Relaxed structures: Fm-3m NaCl(110) on P-43m Cu3VS4(110)

2 cells of NaCl(110) on 1 of Cu3VS4(110), with [001] along [001]; the film is strained by −3.8% and −3.8% in the plane and +3.3% along its normal. The learned potential PET-MAD placed the film on the substrate, for up to three pairs of terminations. DFT then relaxed up to 6 Å on each side of the interface, with the rest of the substrate held and the rest of the film rigid, and the same atoms of each slab alone.

The interface (20 Cl, 18 Cu, 20 Na, 24 S and 6 V atoms), relaxed in r2SCAN+rVV10:
88
Lattice="5.3421 0 0 0 7.5549 0 0 0 56" pbc="T T F"
S 3.956 0.12 6.518
Cu 2.902 1.986 6.88
Cu 0 0.023 8.329
S 1.426 5.793 8.29
V 2.669 7.538 8.324
S 1.362 1.861 8.412
S 3.94 7.523 10.13
Cu 2.628 5.657 10.218
Cu 2.695 1.869 10.256
S 3.943 3.78 10.334
S 1.397 1.975 12.133
Cu 0 3.777 12.133
V 2.671 3.777 12.133
S 1.397 5.58 12.133
S 3.945 3.777 13.935
Cu 2.671 1.889 14.021
Cu 2.671 5.666 14.021
S 3.945 0 14.108
Cu 0 0 15.91
V 2.671 0 15.91
S 1.397 1.802 15.91
S 1.397 5.753 15.91
S 3.945 0 17.712
Cu 2.671 1.889 17.799
Cu 2.671 5.666 17.799
S 3.945 3.777 17.886
S 1.397 1.975 19.688
Cu 0 3.777 19.688
V 2.671 3.777 19.688
S 1.397 5.58 19.688
S 3.945 3.777 21.49
Cu 2.671 1.889 21.576
Cu 2.671 5.666 21.576
S 3.945 0 21.663
V 2.672 0.002 23.465
S 1.395 1.799 23.463
S 1.401 5.751 23.465
Cu 0.001 7.552 23.462
S 3.949 0.003 25.264
Cu 2.704 5.653 25.333
Cu 2.652 1.886 25.364
S 3.957 3.76 25.428
Cu 0.021 3.759 27.214
V 2.691 3.77 27.238
S 1.379 5.579 27.198
S 1.459 2.002 27.285
S 3.977 3.887 29.044
Cu 2.292 5.341 29.184
Na 4.223 2.171 31.2
Na 4.433 5.861 31.247
Cl 1.728 6.146 31.154
Cl 1.547 2.256 31.289
Cl 4.317 0.273 33.203
Na 1.645 0.434 33.231
Na 1.643 4.096 33.202
Cl 4.309 4.094 33.257
Cl 1.637 6.012 35.236
Cl 1.649 2.234 35.297
Na 4.321 2.202 35.252
Na 4.308 5.989 35.261
Na 1.644 0.333 37.288
Cl 4.315 0.333 37.288
Na 1.644 4.111 37.288
Cl 4.315 4.111 37.288
Cl 1.644 2.222 39.316
Na 4.315 2.222 39.316
Cl 1.644 6 39.316
Na 4.315 6 39.316
Na 1.644 0.333 41.344
Cl 4.315 0.333 41.344
Na 1.644 4.111 41.344
Cl 4.315 4.111 41.344
Cl 1.644 2.222 43.372
Na 4.315 2.222 43.372
Cl 1.644 6 43.372
Na 4.315 6 43.372
Na 1.643 0.334 45.363
Cl 4.314 0.333 45.419
Na 1.643 4.112 45.363
Cl 4.314 4.11 45.419
Cl 1.643 2.222 47.382
Cl 1.643 5.999 47.382
Na 4.314 2.224 47.496
Na 4.314 6.002 47.496
Na 1.641 0.33 49.279
Na 1.641 4.108 49.279
Cl 4.314 0.334 49.495
Cl 4.314 4.111 49.495

The strained slab of Fm-3m NaCl(110) alone (20 Cl and 20 Na atoms), relaxed in r2SCAN+rVV10:
40
Lattice="5.3421 0 0 0 7.5549 0 0 0 32" pbc="T T F"
Cl 1.644 2.221 6.835
Cl 1.644 5.998 6.835
Na 4.313 2.221 7.05
Na 4.313 5.998 7.05
Na 1.644 0.334 8.834
Na 1.644 4.112 8.834
Cl 4.315 0.334 8.947
Cl 4.315 4.112 8.947
Cl 1.645 2.222 10.912
Cl 1.645 5.999 10.912
Na 4.316 2.224 10.964
Na 4.316 6.002 10.964
Na 1.646 0.334 12.958
Cl 4.317 0.334 12.958
Na 1.646 4.112 12.958
Cl 4.317 4.112 12.958
Cl 1.646 2.223 14.985
Na 4.317 2.223 14.985
Cl 1.646 6 14.985
Na 4.317 6 14.985
Na 1.646 0.334 17.013
Cl 4.317 0.334 17.013
Na 1.646 4.112 17.013
Cl 4.317 4.112 17.013
Cl 1.646 2.223 19.041
Na 4.317 2.223 19.041
Cl 1.646 6 19.041
Na 4.317 6 19.041
Na 1.645 0.335 21.032
Na 1.645 4.113 21.032
Cl 4.316 0.334 21.088
Cl 4.316 4.111 21.088
Cl 1.645 2.223 23.052
Cl 1.645 6 23.052
Na 4.316 2.225 23.165
Na 4.316 6.003 23.165
Na 1.643 0.331 24.948
Na 1.643 4.109 24.948
Cl 4.316 0.335 25.165
Cl 4.316 4.112 25.165
